Relaxed point defects in SiSe2 (Ibam)

Each is one defect in a periodic cell, named by the atoms that it adds and removes. Nearby atoms may have rearranged, and its site needn't be the most stable one. Unless it was free, the lattice is the bulk crystal's, which may come from another functional.

One Se vacancy (Se31Si16, charge +2), loosely relaxed in r2SCAN+rVV10:
47
Lattice="0 0 11.6977 0 11.9984 0 -9.5696 5.9992 5.8489" pbc="T T T"
Si -0.233 11.671 1.468
Se -1.187 1.248 2.736
Se -1.155 7.335 2.915
Se -3.475 4.214 3.003
Se -3.75 10.425 3.131
Si -0.001 6.019 4.391
Si -4.856 8.834 4.389
Si -4.8 14.966 4.39
Se -3.517 7.699 5.844
Se -6.38 9.718 5.837
Se -1.099 10.765 5.849
Se -5.938 4.311 5.856
Se -1.213 4.765 5.863
Se -8.276 13.215 5.862
Se -3.736 13.567 5.856
Si -4.857 8.838 7.294
Si -9.562 12.001 7.309
Si -4.8 14.964 7.323
Se -3.763 10.43 8.554
Se -3.492 4.228 8.712
Se -8.36 16.671 8.702
Se -1.12 7.371 8.783
Se -8.432 10.67 8.787
Se -1.183 1.276 8.909
Se -6.031 13.794 8.85
Se -5.794 7.603 8.983
Si -4.725 3.063 10.236
Si -9.516 6.063 10.196
Si -4.751 9.217 10.184
Si -0.203 11.729 10.199
Se -5.78 4.465 11.712
Se -1.248 4.786 11.682
Se -8.383 7.405 11.661
Se -3.225 8.228 11.694
Se -5.985 10.391 11.694
Se -1.381 10.381 11.653
Se -8.354 13.309 11.68
Se -3.597 13.713 11.701
Si -4.716 3.058 13.176
Si -9.502 6.094 13.164
Si -4.742 9.219 13.196
Si -9.557 12.041 13.151
Se -5.778 7.591 14.391
Se -8.407 10.699 14.602
Se -6.034 13.8 14.559
Se -8.303 16.749 14.677
Si -9.543 12.017 16.083

One Se vacancy (Se31Si16, charge -2), loosely relaxed in r2SCAN+rVV10:
47
Lattice="0 0 11.6977 0 11.9984 0 -9.5696 5.9992 5.8489" pbc="T T T"
Se -0.986 1.361 2.869
Se -3.653 4.32 2.911
Se -1.234 7.281 2.899
Se -3.624 10.198 2.956
Si -0.003 0.009 4.353
Si -4.806 3.015 4.386
Si -0.026 6.042 4.39
Si -4.912 8.92 4.356
Se -6.061 4.262 5.84
Se -1.192 4.706 5.828
Se -3.751 7.615 5.837
Se -6.142 10.174 5.824
Se -1.382 10.851 5.81
Se -8.431 13.311 5.829
Se -3.552 13.788 5.841
Si -4.802 3.025 7.297
Si -0.048 6.016 7.306
Si -8.9 6.205 7.25
Si -4.927 8.918 7.31
Si -9.567 12.007 7.313
Si -0.077 11.967 7.349
Se -3.626 10.194 8.7
Se -1.186 1.258 8.804
Se -3.668 4.344 8.777
Se -1.256 7.249 8.797
Se -6.151 7.712 8.806
Se -8.345 10.788 8.802
Se -5.915 13.663 8.755
Se -8.363 16.556 9.004
Si -0.016 5.978 10.234
Si -4.834 8.971 10.205
Si -4.786 14.984 10.241
Se -6.038 4.203 11.699
Se -1.128 4.639 11.717
Se -8.389 7.241 11.742
Se -3.63 7.697 11.685
Se -5.946 10.318 11.687
Se -0.753 10.919 11.727
Se -8.474 13.37 11.717
Se -3.533 13.723 11.685
Si -4.777 14.971 13.14
Si -4.83 8.969 13.156
Se -8.434 16.551 14.435
Se -6.122 7.701 14.558
Se -8.394 10.73 14.593
Se -5.908 13.648 14.622
Si -9.022 6.256 16.145

One Se vacancy (Se31Si16, charge -1, atomic moments summing to 0.6 μB), relaxed in r2SCAN+rVV10:
47
Lattice="0 0 11.6977 0 11.9984 0 -9.5696 5.9992 5.8489" pbc="T T T"
Si -0.004 6.005 1.466
Se -1.028 1.275 2.828
Se -3.635 4.312 2.902
Se -1.225 7.299 2.896
Se -3.568 10.27 2.934
Si -4.797 3.006 4.372
Si -0.039 6.044 4.39
Si -4.822 9 4.361
Se -6.02 4.264 5.842
Se -1.221 4.741 5.846
Se -3.654 7.694 5.829
Se -6.056 10.249 5.827
Se -8.387 13.289 5.847
Se -3.559 13.752 5.822
Se -1.21 10.814 5.875
Si -9.355 5.933 7.125
Si -0.044 6.041 7.31
Si -4.829 8.994 7.297
Si -4.785 14.995 7.295
Se -3.574 10.259 8.727
Se -5.924 13.652 8.749
Se -3.631 4.305 8.768
Se -1.226 7.302 8.802
Se -6.042 7.752 8.775
Se -8.388 10.748 8.807
Se -8.372 16.564 8.845
Se -1.106 1.299 8.857
Si -9.511 5.984 10.192
Si -0.008 6.003 10.234
Si -4.792 9.019 10.21
Si -4.788 14.975 10.225
Se -6.023 4.229 11.679
Se -1.156 4.677 11.701
Se -8.316 7.248 11.706
Se -3.652 7.689 11.681
Se -5.918 10.361 11.68
Se -1.243 10.62 11.703
Se -8.451 13.359 11.703
Se -3.556 13.725 11.689
Si -4.782 9.026 13.148
Si -4.79 14.983 13.141
Si -9.525 6.018 13.234
Se -6.029 7.757 14.58
Se -8.398 10.742 14.592
Se -5.945 13.672 14.613
Se -8.356 16.667 14.636
Si -9.43 6.01 16.3

One Si vacancy (Se32Si15, charge -4), relaxed in r2SCAN+rVV10:
47
Lattice="0 0 11.6977 0 11.9984 0 -9.5696 5.9992 5.8489" pbc="T T T"
Si -0.002 5.992 1.443
Se -3.698 4.401 2.9
Se -1.191 7.262 2.914
Se -3.483 10.198 2.887
Se -1.296 1.483 3.193
Si -4.746 3.039 4.414
Si -4.804 9.037 4.354
Se -8.171 7.362 5.626
Se -1.118 4.618 5.806
Se -3.684 7.661 5.807
Se -1.224 10.781 5.84
Se -8.455 13.332 5.822
Se -6.066 4.236 5.857
Se -5.827 10.429 5.857
Se -3.431 13.861 5.858
Si -4.72 9.045 7.323
Si -0.008 11.998 7.324
Si -4.807 14.991 7.303
Se -1.229 7.216 8.738
Se -6.037 7.812 8.732
Se -8.346 10.72 8.736
Se -5.918 13.599 8.75
Se -1.173 1.302 8.779
Se -3.746 4.342 8.822
Se -3.35 10.15 8.812
Se -8.247 16.619 8.958
Si -9.553 6.026 10.033
Si -0.016 5.976 10.222
Si -4.711 8.963 10.202
Si -9.552 11.972 10.213
Si -4.88 14.967 10.265
Si -0.023 0.023 10.467
Se -1.429 10.742 11.576
Se -6.216 4.15 11.682
Se -1.146 4.649 11.693
Se -8.319 7.218 11.725
Se -3.694 7.561 11.699
Se -5.841 10.327 11.655
Se -8.413 13.295 11.684
Se -3.553 13.784 11.714
Si -4.833 3.03 13.144
Si -9.566 11.954 13.133
Si -4.776 8.961 13.163
Se -6.153 7.86 14.641
Se -8.364 10.704 14.625
Se -5.87 13.658 14.668
Se -8.452 16.693 14.656

One Si vacancy (Se32Si15, charge -3, atomic moments summing to 0.6 μB), loosely relaxed in r2SCAN+rVV10:
47
Lattice="0 0 11.6977 0 11.9984 0 -9.5696 5.9992 5.8489" pbc="T T T"
Si 0.001 5.994 1.437
Se -3.688 4.386 2.883
Se -1.185 7.266 2.913
Se -3.504 10.211 2.915
Se -1.339 1.363 3.124
Si -4.742 3.03 4.398
Si -4.798 9.027 4.381
Se -8.155 7.292 5.681
Se -6.046 4.238 5.836
Se -1.126 4.63 5.804
Se -3.659 7.66 5.826
Se -1.187 10.724 5.833
Se -8.446 13.327 5.812
Se -5.827 10.412 5.886
Se -3.436 13.848 5.851
Si -4.718 9.023 7.336
Si -0.012 11.984 7.311
Si -4.798 15.001 7.294
Se -1.233 7.217 8.731
Se -8.347 10.72 8.735
Se -5.94 13.626 8.731
Se -1.147 1.319 8.763
Se -3.734 4.345 8.816
Se -6.018 7.792 8.755
Se -3.4 10.178 8.822
Se -8.234 16.684 8.909
Si -9.558 6.007 10.065
Si -0.016 5.977 10.214
Si -4.73 8.969 10.229
Si -9.549 11.976 10.212
Si -4.892 14.984 10.247
Se -6.202 4.173 11.687
Se -1.156 4.659 11.686
Se -8.364 7.245 11.715
Se -3.672 7.599 11.727
Se -5.869 10.327 11.675
Se -1.361 10.853 11.662
Se -8.408 13.292 11.687
Se -3.585 13.785 11.688
Si -9.567 11.956 13.129
Si -4.842 15.021 13.139
Si -4.789 8.977 13.182
Se -8.363 10.708 14.614
Se -6.13 7.834 14.661
Se -5.886 13.659 14.662
Se -8.482 16.66 14.653
Si -9.563 6.042 16.246

One interstitial Si atom (Se32Si17, charge +4), relaxed in r2SCAN+rVV10:
49
Lattice="0 0 11.6977 0 11.9984 0 -9.5696 5.9992 5.8489" pbc="T T T"
Si -0.22 11.834 1.416
Si -1.336 2.983 1.46
Si -0.254 6.139 1.486
Se -3.314 4.144 2.87
Se -1.585 12.989 2.927
Se -3.575 10.288 3.028
Se -1.268 7.363 3.068
Si -0.278 5.811 4.443
Si -4.785 8.93 4.428
Si -4.638 14.813 4.413
Se -5.759 4.26 5.754
Se -6.065 10.182 5.843
Se -3.601 7.669 5.908
Se -1.006 10.683 5.888
Se -8.414 13.213 5.95
Se -3.565 13.5 5.896
Se -1.388 4.583 5.973
Se -8.969 7.669 6.055
Si -4.647 2.978 7.299
Si -0.006 5.829 7.326
Si -4.817 8.977 7.331
Se -1.332 1.431 8.641
Se -8.988 10.331 8.576
Se -3.493 4.404 8.689
Se -1.046 7.314 8.745
Se -3.602 10.332 8.715
Se -8.409 16.729 8.662
Se -5.986 7.75 8.865
Se -5.833 13.778 8.86
Si -0.214 0.2 10.161
Si -4.626 3.163 10.189
Si -4.729 9.072 10.239
Si -9.455 5.978 10.271
Se -1.211 10.629 11.501
Se -8.359 7.444 11.582
Se -8.376 12.953 11.576
Se -5.864 4.345 11.704
Se -1.609 4.974 11.666
Se -3.463 7.825 11.691
Se -5.856 10.369 11.746
Se -3.346 13.802 11.739
Si -4.768 3.004 13.146
Si -9.529 6.188 13.126
Si -4.692 9.032 13.186
Se -5.875 7.658 14.571
Se -5.943 13.725 14.582
Se -8.391 10.553 14.697
Se -8.302 17.074 14.713
Si -9.484 11.996 16.033

One interstitial Si atom (Se32Si17, charge +2), relaxed in r2SCAN+rVV10:
49
Lattice="0 0 11.6977 0 11.9984 0 -9.5696 5.9992 5.8489" pbc="T T T"
Se -0.875 1.423 2.58
Se -3.78 10.295 2.904
Se -3.514 4.243 3.006
Se -1.251 7.368 3.043
Si -4.959 8.933 4.307
Si -4.734 2.976 4.464
Si -0.132 6.168 4.643
Se -8.196 6.99 5.525
Se -1.274 10.849 5.497
Se -3.738 7.714 5.804
Se -6.228 10.214 5.798
Se -5.902 4.284 5.92
Se -3.571 13.672 5.938
Se -1.278 4.773 6.013
Se -8.334 13.361 5.994
Si -0.068 11.976 7.081
Si -9.451 17.809 7.074
Si -8.488 8.995 7.244
Si -4.911 8.992 7.257
Si -4.737 2.991 7.397
Si -0.093 6.037 7.514
Si -9.482 12.157 7.531
Se -1.233 1.254 8.591
Se -8.316 16.612 8.625
Se -6.188 7.755 8.717
Se -3.743 10.292 8.696
Se -3.556 4.291 8.862
Se -5.94 13.719 8.863
Se -1.266 7.195 9.1
Se -8.259 10.956 9.076
Si -9.419 6.039 10.04
Si -0.116 11.828 9.954
Si -4.962 9.082 10.203
Si -4.743 3.001 10.322
Se -8.305 7.27 11.58
Se -3.781 7.745 11.613
Se -1.241 10.634 11.554
Se -6.108 10.379 11.679
Se -5.931 4.283 11.787
Se -3.545 13.7 11.771
Se -0.901 4.559 11.987
Se -8.56 13.469 11.957
Si -4.943 9.02 13.105
Si -4.741 2.982 13.24
Se -8.562 16.518 14.335
Se -6.097 7.643 14.522
Se -8.35 10.717 14.708
Se -5.959 13.717 14.704
Si -9.441 11.966 16.251

One interstitial Si atom (Se32Si17, charge +3, atomic moments summing to 0.6 μB), relaxed in r2SCAN+rVV10:
49
Lattice="0 0 11.6977 0 11.9984 0 -9.5696 5.9992 5.8489" pbc="T T T"
Si -0.193 6.156 1.422
Si -1.226 2.978 1.458
Si -0.17 11.812 1.477
Se -3.367 4.158 2.905
Se -1.492 0.965 3.01
Se -1.274 7.363 2.986
Se -3.648 10.3 3.023
Si -0.223 5.875 4.384
Si -4.834 8.937 4.422
Si -4.692 14.858 4.402
Se -5.834 4.262 5.78
Se -1.329 4.637 5.918
Se -3.631 7.677 5.893
Se -6.099 10.18 5.861
Se -1.018 10.624 5.939
Se -8.365 13.274 5.897
Se -3.607 13.533 5.878
Se -8.824 7.55 6.059
Si -4.699 2.974 7.298
Si -4.839 8.969 7.337
Se -8.856 10.433 8.575
Se -1.283 1.379 8.699
Se -3.519 4.372 8.687
Se -1.032 7.387 8.68
Se -3.626 10.315 8.729
Se -8.372 16.678 8.719
Se -5.87 13.758 8.85
Se -6.011 7.738 8.859
Si -0.173 0.13 10.219
Si -4.655 3.131 10.195
Si -4.78 9.071 10.251
Si -9.454 17.907 10.319
Se -8.359 13.057 11.532
Se -1.503 5.01 11.572
Se -8.349 7.361 11.646
Se -1.229 10.62 11.586
Se -5.872 4.347 11.7
Se -3.554 7.806 11.708
Se -5.935 10.367 11.739
Se -3.391 13.797 11.717
Si -4.756 3.014 13.145
Si -9.548 11.912 13.121
Si -9.518 6.103 13.18
Si -4.768 9.039 13.188
Se -5.943 7.662 14.583
Se -8.368 10.639 14.637
Se -5.968 13.741 14.565
Se -8.314 16.953 14.754
Si -9.469 12.078 15.983

Si in place of one Se atom (Se31Si17, charge -2), loosely relaxed in r2SCAN+rVV10:
48
Lattice="0 0 11.6977 0 11.9984 0 -9.5696 5.9992 5.8489" pbc="T T T"
Si -0.012 6.019 1.469
Se -3.521 10.185 2.823
Se -3.626 4.298 2.88
Se -1.185 7.305 2.942
Se -1.144 1.31 2.971
Si -4.745 2.988 4.388
Si -4.774 9.04 4.356
Si -0.023 11.965 4.382
Se -6.013 4.264 5.799
Se -1.167 4.699 5.839
Si -8.155 7.51 5.832
Se -3.63 7.706 5.821
Se -5.757 10.495 5.816
Se -1.268 10.703 5.847
Se -8.414 13.303 5.84
Se -3.475 13.804 5.875
Si -9.373 6.161 7.18
Si -4.788 3.033 7.281
Si -0.005 5.985 7.327
Si -4.772 9.048 7.283
Si -0.063 11.929 7.373
Se -6.099 7.787 8.647
Se -5.95 13.684 8.726
Se -1.204 1.236 8.802
Se -3.674 4.344 8.788
Se -1.221 7.263 8.779
Se -3.526 10.208 8.814
Se -8.367 10.739 8.768
Se -8.409 16.673 8.826
Si -0.03 5.987 10.248
Si -4.844 8.941 10.188
Si -9.554 12.011 10.243
Si -4.82 14.983 10.227
Se -6.065 4.188 11.712
Se -1.212 4.723 11.727
Se -3.737 7.58 11.661
Se -5.976 10.27 11.674
Se -8.39 13.301 11.726
Se -3.562 13.714 11.652
Se -8.384 7.191 11.755
Se -1.175 10.756 11.766
Si -4.836 8.933 13.139
Si -4.781 14.947 13.137
Se -8.411 10.682 14.65
Se -5.868 13.61 14.639
Se -8.47 16.601 14.617
Se -6.086 7.775 14.675
Si -9.39 6.105 16.267

Si in place of one Se atom (Se31Si17, charge -1, atomic moments summing to 0.3 μB), loosely relaxed in r2SCAN+rVV10:
48
Lattice="0 0 11.6977 0 11.9984 0 -9.5696 5.9992 5.8489" pbc="T T T"
Si 0 6.007 1.467
Se -1.133 1.313 2.914
Se -3.63 4.304 2.899
Se -1.213 7.285 2.916
Se -3.527 10.258 2.869
Si -4.775 3.006 4.384
Si -0.007 6.022 4.39
Si -4.767 9.047 4.365
Si -0.019 11.991 4.376
Se -6.006 4.256 5.841
Se -1.188 4.716 5.84
Si -8.117 7.301 5.825
Se -3.635 7.711 5.839
Se -5.818 10.455 5.824
Se -1.3 10.761 5.831
Se -8.419 13.307 5.841
Se -3.531 13.773 5.844
Si -9.445 6.035 7.239
Si -4.775 3.008 7.3
Si -0.025 6.005 7.319
Si -4.773 9.056 7.297
Si -0.062 11.962 7.345
Se -6.041 7.797 8.728
Se -5.941 13.676 8.744
Se -1.205 1.265 8.802
Se -3.634 4.31 8.789
Se -1.239 7.253 8.792
Se -3.534 10.263 8.798
Se -8.353 10.76 8.785
Se -8.423 16.639 8.835
Si -0.012 5.985 10.241
Si -4.789 8.986 10.215
Si -4.802 14.979 10.234
Se -6.025 4.229 11.697
Se -1.154 4.669 11.715
Se -8.377 7.216 11.737
Se -3.646 7.641 11.67
Se -5.948 10.291 11.687
Se -1.209 10.697 11.741
Se -8.419 13.32 11.719
Se -3.588 13.7 11.688
Si -4.773 8.978 13.142
Si -4.795 14.971 13.149
Se -6.011 7.768 14.63
Se -8.382 10.726 14.617
Se -5.937 13.671 14.638
Se -8.489 16.596 14.59
Si -9.489 6.014 16.181
